Relaxed structures: RaSnF6

Hydrostatic pressure was applied to RaSnF6. The atoms and the lattice relaxed at each pressure.

RaSnF6 (R-3), relaxed in r2SCAN (our DFT code):
{"group": "R-3", "cell": {"a": 7.539, "c": 7.532}, "sites": [["F", "18f", 0.0663, 0.2318, 0.6611], ["Ra", "3a", 0, 0, 0], ["Sn", "3b", 0, 0, 0.5]]}

RaSnF6 (R-3), relaxed in vdW-DF-cx (VASP):
{"group": "R-3", "cell": {"a": 7.54, "c": 7.506}, "sites": [["F", "18f", 0.0644, 0.2329, 0.664], ["Ra", "3a", 0, 0, 0], ["Sn", "3b", 0, 0, 0.5]]}

RaSnF6 (R-3), at 3 GPa, relaxed in r2SCAN (our DFT code):
{"group": "R-3", "cell": {"a": 7.376, "c": 7.396}, "sites": [["F", "18f", 0.0549, 0.2325, 0.6639], ["Ra", "3a", 0, 0, 0], ["Sn", "3b", 0, 0, 0.5]]}

RaSnF6 (R-3), at 3 GPa, relaxed in PBEsol (our DFT code):
{"group": "R-3", "cell": {"a": 7.368, "c": 7.359}, "sites": [["F", "18f", 0.058, 0.2339, 0.6661], ["Ra", "3a", 0, 0, 0], ["Sn", "3b", 0, 0, 0.5]]}

RaSnF6 (R-3), at 3 GPa, relaxed in r2SCAN+D3(BJ) (our DFT code):
{"group": "R-3", "cell": {"a": 7.346, "c": 7.37}, "sites": [["F", "18f", 0.0531, 0.2327, 0.6644], ["Ra", "3a", 0, 0, 0], ["Sn", "3b", 0, 0, 0.5]]}

RaSnF6 (R-3), at 6 GPa, relaxed in r2SCAN (our DFT code):
{"group": "R-3", "cell": {"a": 7.262, "c": 7.293}, "sites": [["F", "18f", 0.0489, 0.2334, 0.6659], ["Ra", "3a", 0, 0, 0], ["Sn", "3b", 0, 0, 0.5]]}

RaSnF6 (R-3), at 6 GPa, relaxed in PBEsol (our DFT code):
{"group": "R-3", "cell": {"a": 7.245, "c": 7.253}, "sites": [["F", "18f", 0.0508, 0.2347, 0.6682], ["Ra", "3a", 0, 0, 0], ["Sn", "3b", 0, 0, 0.5]]}

RaSnF6 (R-3), at 6 GPa, relaxed in r2SCAN+D3(BJ) (our DFT code):
{"group": "R-3", "cell": {"a": 7.238, "c": 7.269}, "sites": [["F", "18f", 0.0482, 0.2336, 0.6663], ["Ra", "3a", 0, 0, 0], ["Sn", "3b", 0, 0, 0.5]]}

RaSnF6 (R-3), at 12 GPa, relaxed in r2SCAN (our DFT code):
{"group": "R-3", "cell": {"a": 7.103, "c": 7.135}, "sites": [["F", "18f", 0.0428, 0.2351, 0.6689], ["Ra", "3a", 0, 0, 0], ["Sn", "3b", 0, 0, 0.5]]}

RaSnF6 (R-3), at 12 GPa, relaxed in PBEsol (our DFT code):
{"group": "R-3", "cell": {"a": 7.078, "c": 7.095}, "sites": [["F", "18f", 0.0436, 0.2363, 0.6713], ["Ra", "3a", 0, 0, 0], ["Sn", "3b", 0, 0, 0.5]]}

RaSnF6 (R-3), at 12 GPa, relaxed in vdW-DF-cx (VASP):
{"group": "R-3", "cell": {"a": 7.089, "c": 7.105}, "sites": [["F", "18f", "1/24", 0.2366, 0.6719], ["Ra", "3a", 0, 0, 0], ["Sn", "3b", 0, 0, 0.5]]}

RaSnF6 (R-3), at 12 GPa, relaxed in r2SCAN+D3(BJ) (our DFT code):
{"group": "R-3", "cell": {"a": 7.084, "c": 7.115}, "sites": [["F", "18f", 0.0421, 0.2353, 0.6692], ["Ra", "3a", 0, 0, 0], ["Sn", "3b", 0, 0, 0.5]]}
